Relaxed surfaces of SnS (P41212)

Miller indices refer to the conventional cell with roughly a = 4.1 Å, c = 23.4 Å. A slab's termination, or an adsorbate's site, needn't be the most stable one. Unless it was free, the lattice is the bulk crystal's, which may come from another functional.

A (001) slab (8 S and 8 Sn atoms), relaxed in r2SCAN+rVV10:
16
Lattice="4.1173 0 0 0 4.1173 0 0 0 35.0393" pbc="T T F"
Sn 4.107 2.736 7.377
S 2.049 0.996 7.738
S 4.107 3.053 9.934
Sn 2.05 0.657 10.297
Sn 4.112 1.388 13.075
S 2.045 3.11 13.407
S 4.107 1.055 15.654
Sn 2.075 3.422 15.983
Sn 0.695 2.042 19.056
S 3.062 0.01 19.385
S 1.008 2.072 21.632
Sn 2.729 0.005 21.964
Sn 3.46 2.067 24.742
S 1.064 0.01 25.105
S 3.121 2.069 27.301
Sn 1.381 0.011 27.662
